Relaxed point defects in ZnBe3Te4 (P3m1)

Each is one defect in a periodic cell, named by the atoms that it adds and removes. Nearby atoms may have rearranged, and its site needn't be the most stable one. Unless it was free, the lattice is the bulk crystal's, which may come from another functional.

One Zn vacancy (Be105Te140Zn34), relaxed in r2SCAN+rVV10:
279
Lattice="-10.1258 -3.5077 0 8.1006 -7.0154 0 0 0 67.1253" pbc="T T T"
Zn -2.025 -8.185 0.028
Zn 2.019 -8.187 0.035
Zn -8.105 -4.674 0.034
Zn -4.045 -4.681 0.034
Zn -0.001 -4.682 0.034
Zn 4.055 -4.676 0.034
Zn -2.025 -1.163 0.035
Te -2.026 -8.185 2.605
Te 2.003 -8.2 2.629
Te -8.108 -4.665 2.629
Te -4.028 -4.689 2.629
Te -0.008 -4.69 2.629
Te 4.065 -4.678 2.629
Te -2.027 -1.144 2.629
Zn 2.034 -5.851 3.672
Zn -6.077 -5.837 3.672
Zn -4.051 -2.34 3.661
Zn -0.008 -2.346 3.672
Zn -0.013 -9.357 3.754
Zn -2.018 -5.856 3.755
Zn 6.079 -5.835 3.754
Te -0.257 -9.227 6.305
Te -2.009 -6.132 6.305
Te 2.077 -5.863 6.266
Te -6.088 -5.795 6.266
Te 6.314 -5.691 6.305
Te -0.04 -2.377 6.266
Te -4.051 -2.339 6.258
Zn 1.921 -8.264 7.229
Zn -0.058 -4.765 7.237
Zn -3.932 -4.728 7.229
Zn 4.154 -4.684 7.236
Zn -8.148 -4.586 7.237
Zn -2.041 -1.043 7.229
Te -2.026 -8.185 9.633
Te 1.993 -8.219 9.861
Te -8.107 -4.652 9.863
Te -4.006 -4.688 9.861
Te -0.019 -4.695 9.863
Te 4.075 -4.685 9.863
Te -2.039 -1.126 9.861
Zn -0.124 -9.293 10.903
Zn -2.016 -5.984 10.902
Zn 2.032 -5.86 10.871
Zn -6.068 -5.835 10.871
Zn 6.19 -5.77 10.902
Zn -4.051 -2.339 10.891
Zn -0.015 -2.338 10.871
Te -0.009 -9.35 13.51
Te -2.025 -5.856 13.509
Te -6.077 -5.842 13.49
Te 2.029 -5.848 13.49
Te 6.083 -5.841 13.51
Te -4.051 -2.339 13.502
Te -0.003 -2.342 13.49
Zn -2.025 -8.185 14.584
Zn 2.023 -8.183 14.556
Zn -8.105 -4.679 14.552
Zn -4.051 -4.681 14.556
Zn 0.003 -4.68 14.552
Zn 4.051 -4.673 14.552
Zn -2.022 -1.169 14.556
Te -2.025 -8.185 17.19
Te 2.025 -8.185 17.171
Te -8.101 -4.678 17.169
Te -4.051 -4.678 17.171
Te 0 -4.678 17.169
Te 4.05 -4.677 17.169
Te -2.025 -1.17 17.171
Be 0.002 -9.356 17.973
Be -6.076 -5.847 17.969
Be -2.025 -5.845 17.973
Be 2.025 -5.846 17.969
Be 6.073 -5.848 17.973
Be -4.051 -2.339 17.968
Be 0 -2.34 17.969
Te 0.001 -9.356 20.43
Te -6.076 -5.847 20.427
Te -2.025 -5.845 20.43
Te 2.025 -5.847 20.427
Te 6.074 -5.848 20.43
Te -4.051 -2.339 20.427
Te 0 -2.339 20.427
Be -2.025 -8.186 21.238
Be 2.026 -8.185 21.238
Be -8.1 -4.679 21.239
Be -4.051 -4.677 21.238
Be 0 -4.677 21.239
Be 4.049 -4.678 21.239
Be -2.026 -1.171 21.238
Te -2.025 -8.185 23.692
Te 2.025 -8.185 23.692
Te -8.101 -4.678 23.692
Te -4.051 -4.677 23.692
Te 0 -4.677 23.692
Te 4.05 -4.677 23.692
Te -2.025 -1.17 23.692
Be 0 -9.354 24.502
Be -6.076 -5.847 24.502
Be -2.025 -5.847 24.502
Be 2.025 -5.847 24.502
Be 6.075 -5.847 24.502
Be -4.05 -2.339 24.502
Be 0 -2.339 24.502
Te 0 -9.354 26.956
Te -6.075 -5.846 26.956
Te -2.025 -5.846 26.955
Te 2.025 -5.846 26.956
Te 6.076 -5.846 26.955
Te -4.05 -2.339 26.956
Te 0 -2.339 26.956
Be -2.025 -8.185 27.765
Be 2.025 -8.185 27.766
Be -8.1 -4.677 27.766
Be -4.05 -4.677 27.765
Be 0 -4.677 27.765
Be 4.051 -4.677 27.766
Be -2.025 -1.169 27.766
Te -2.025 -8.184 30.219
Te 2.025 -8.184 30.219
Te -8.1 -4.677 30.219
Te -4.05 -4.677 30.219
Te 0 -4.677 30.219
Te 4.051 -4.677 30.219
Te -2.025 -1.169 30.219
Be 0 -9.353 31.029
Be -6.075 -5.846 31.029
Be -2.025 -5.846 31.029
Be 2.025 -5.846 31.029
Be 6.076 -5.846 31.029
Be -4.05 -2.338 31.029
Be 0 -2.338 31.029
Te 0 -9.353 33.483
Te -6.075 -5.845 33.483
Te -2.025 -5.845 33.483
Te 2.026 -5.845 33.483
Te 6.076 -5.845 33.483
Te -4.05 -2.338 33.483
Te 0 -2.338 33.483
Be -2.025 -8.184 34.293
Be 2.026 -8.184 34.293
Be -8.1 -4.676 34.293
Be -4.05 -4.676 34.293
Be 0 -4.676 34.293
Be 4.051 -4.676 34.293
Be -2.025 -1.168 34.293
Te -2.025 -8.183 36.747
Te 2.026 -8.183 36.747
Te -8.1 -4.676 36.747
Te -4.05 -4.676 36.747
Te 0 -4.676 36.747
Te 4.051 -4.676 36.747
Te -2.025 -1.168 36.747
Be 0 -9.353 37.556
Be -6.075 -5.845 37.556
Be -2.025 -5.845 37.556
Be 2.026 -5.845 37.556
Be 6.076 -5.845 37.556
Be -4.05 -2.337 37.556
Be 0 -2.337 37.556
Te 0 -9.352 40.01
Te -6.075 -5.845 40.01
Te -2.025 -5.845 40.01
Te 2.026 -5.845 40.01
Te 6.076 -5.845 40.01
Te -4.05 -2.337 40.01
Te 0 -2.337 40.01
Be -2.025 -8.183 40.82
Be 2.026 -8.183 40.82
Be -8.1 -4.675 40.82
Be -4.05 -4.675 40.82
Be 0 -4.675 40.82
Be 4.051 -4.675 40.82
Be -2.025 -1.168 40.82
Te -2.025 -8.183 43.274
Te 2.026 -8.183 43.274
Te -8.1 -4.675 43.274
Te -4.05 -4.675 43.274
Te 0 -4.675 43.274
Te 4.051 -4.675 43.274
Te -2.025 -1.167 43.274
Be 0 -9.352 44.084
Be -6.075 -5.844 44.084
Be -2.025 -5.844 44.084
Be 2.026 -5.844 44.084
Be 6.076 -5.844 44.084
Be -4.05 -2.336 44.084
Be 0 -2.336 44.084
Te 0 -9.352 46.537
Te -6.075 -5.844 46.537
Te -2.025 -5.844 46.537
Te 2.025 -5.844 46.537
Te 6.076 -5.844 46.537
Te -4.05 -2.336 46.537
Te 0 -2.336 46.537
Be -2.025 -8.182 47.347
Be 2.025 -8.182 47.347
Be -8.1 -4.675 47.347
Be -4.05 -4.675 47.347
Be 0 -4.675 47.347
Be 4.051 -4.675 47.347
Be -2.025 -1.167 47.347
Te -2.025 -8.182 49.801
Te 2.025 -8.182 49.801
Te -8.101 -4.675 49.801
Te -4.05 -4.675 49.801
Te 0 -4.675 49.801
Te 4.05 -4.675 49.801
Te -2.025 -1.167 49.801
Be 0 -9.352 50.611
Be -6.075 -5.844 50.611
Be -2.025 -5.844 50.611
Be 2.025 -5.844 50.611
Be 6.076 -5.844 50.611
Be -4.05 -2.336 50.611
Be 0 -2.336 50.611
Te 0 -9.352 53.064
Te -6.076 -5.844 53.064
Te -2.025 -5.844 53.064
Te 2.025 -5.844 53.064
Te 6.076 -5.844 53.064
Te -4.05 -2.337 53.064
Te 0 -2.337 53.064
Be -2.025 -8.183 53.874
Be 2.025 -8.183 53.874
Be -8.101 -4.675 53.874
Be -4.05 -4.675 53.874
Be 0 -4.675 53.874
Be 4.05 -4.675 53.874
Be -2.025 -1.167 53.874
Te -2.025 -8.183 56.328
Te 2.025 -8.183 56.328
Te -8.101 -4.675 56.328
Te -4.051 -4.675 56.328
Te 0 -4.675 56.328
Te 4.05 -4.675 56.328
Te -2.025 -1.168 56.328
Be 0 -9.352 57.138
Be -6.076 -5.844 57.137
Be -2.025 -5.844 57.138
Be 2.025 -5.845 57.137
Be 6.075 -5.845 57.138
Be -4.05 -2.337 57.137
Be 0 -2.337 57.137
Te 0 -9.354 59.592
Te -6.076 -5.846 59.591
Te -2.025 -5.845 59.591
Te 2.025 -5.846 59.591
Te 6.075 -5.846 59.592
Te -4.051 -2.338 59.591
Te 0 -2.338 59.591
Be -2.025 -8.184 60.4
Be 2.026 -8.184 60.402
Be -8.101 -4.677 60.401
Be -4.051 -4.676 60.401
Be 0 -4.676 60.401
Be 4.049 -4.676 60.401
Be -2.026 -1.17 60.402
Te -2.025 -8.185 62.852
Te 2.026 -8.184 62.856
Te -8.101 -4.678 62.855
Te -4.052 -4.676 62.856
Te 0.001 -4.676 62.855
Te 4.049 -4.676 62.855
Te -2.026 -1.17 62.856
Be 0 -9.354 63.653
Be -6.076 -5.846 63.66
Be -2.025 -5.845 63.653
Be 2.025 -5.846 63.66
Be 6.074 -5.846 63.653
Be -4.051 -2.338 63.662
Be -0.001 -2.338 63.66
Te -0.001 -9.355 66.09
Te -6.077 -5.844 66.102
Te -2.024 -5.847 66.09
Te 2.028 -5.847 66.102
Te 6.075 -5.845 66.09
Te -4.051 -2.339 66.104
Te -0.002 -2.341 66.102
